Relaxed structures: Fm-3m Li2Se(110) on Fm-3m Li2S(110)

1 cell of Li2Se(110) on 1 of Li2S(110), with [1-10] along [1-10]; the film is strained by −4.9% and −4.9% in the plane and +2.3% along its normal. The learned potential PET-MAD placed the film on the substrate, for up to three pairs of terminations. DFT then relaxed up to 6 Å on each side of the interface, with the rest of the substrate held and the rest of the film rigid, and the same atoms of each slab alone.

The interface (36 Li, 9 S and 9 Se atoms), relaxed in r2SCAN+rVV10:
54
Lattice="4.0021 0 0 0 5.6598 0 0 0 50.4" pbc="T T F"
S 0.004 0 7.631
Li 2.003 1.264 7.701
Li 2.004 4.395 7.695
Li 0.001 1.399 9.603
S 2.002 2.831 9.561
Li 0 4.262 9.604
S 0.001 0 11.609
Li 2.001 1.413 11.592
Li 2.003 4.248 11.591
Li 0 1.415 13.583
S 2.001 2.83 13.583
Li 0 4.245 13.583
S 0 0 15.584
Li 2.001 1.415 15.584
Li 2.001 4.245 15.584
Li 0 1.415 17.585
S 2.001 2.83 17.585
Li 0 4.245 17.585
Li 2.002 1.412 19.572
Li 2.003 4.246 19.572
S 0.002 5.659 19.572
Li 0.004 1.416 21.563
S 2.004 2.828 21.556
Li 0.003 4.239 21.563
Li 2.005 1.393 23.533
Li 2.006 4.26 23.533
S 0.005 5.657 23.553
Li 0.006 1.361 25.595
Se 2.007 2.827 25.622
Li 0.006 4.293 25.595
Li 2.008 1.449 27.764
Li 2.008 4.204 27.764
Se 0.007 5.656 27.754
Li 0.008 1.373 29.909
Se 2.009 2.826 29.91
Li 0.008 4.279 29.908
Li 2.008 1.445 32.062
Li 2.01 4.207 32.063
Se 0.008 5.656 32.062
Li 0.009 1.377 34.218
Se 2.009 2.826 34.216
Li 0.007 4.275 34.216
Li 2.008 1.445 36.37
Li 2.01 4.207 36.372
Se 0.008 5.656 36.371
Li 0.009 1.379 38.513
Se 2.01 2.826 38.497
Li 0.01 4.274 38.512
Li 2.008 1.471 40.662
Li 2.011 4.182 40.66
Se 0.009 5.656 40.681
Li 0.011 1.503 42.703
Li 0.009 4.146 42.699
Se 2.01 2.825 42.832

The strained slab of Fm-3m Li2Se(110) alone (18 Li and 9 Se atoms), relaxed in r2SCAN+rVV10:
27
Lattice="4.0021 0 0 0 5.6598 0 0 0 30.24" pbc="T T F"
Se 2.012 2.824 6.508
Li 0.011 1.501 6.642
Li 0.009 4.147 6.645
Li 2.008 1.464 8.673
Li 2.008 4.18 8.674
Se 0.008 5.654 8.658
Li 0.008 1.375 10.823
Se 2.008 2.825 10.836
Li 0.008 4.274 10.823
Li 2.008 1.444 12.962
Li 2.01 4.206 12.964
Se 0.008 5.655 12.962
Li 0.009 1.376 15.118
Se 2.009 2.825 15.117
Li 0.007 4.274 15.116
Li 2.008 1.444 17.27
Li 2.01 4.206 17.272
Se 0.008 5.655 17.271
Li 0.009 1.378 19.414
Se 2.01 2.825 19.397
Li 0.01 4.272 19.412
Li 2.008 1.47 21.562
Li 2.011 4.181 21.561
Se 0.009 5.655 21.581
Li 0.01 1.502 23.603
Li 0.009 4.145 23.599
Se 2.01 2.824 23.732
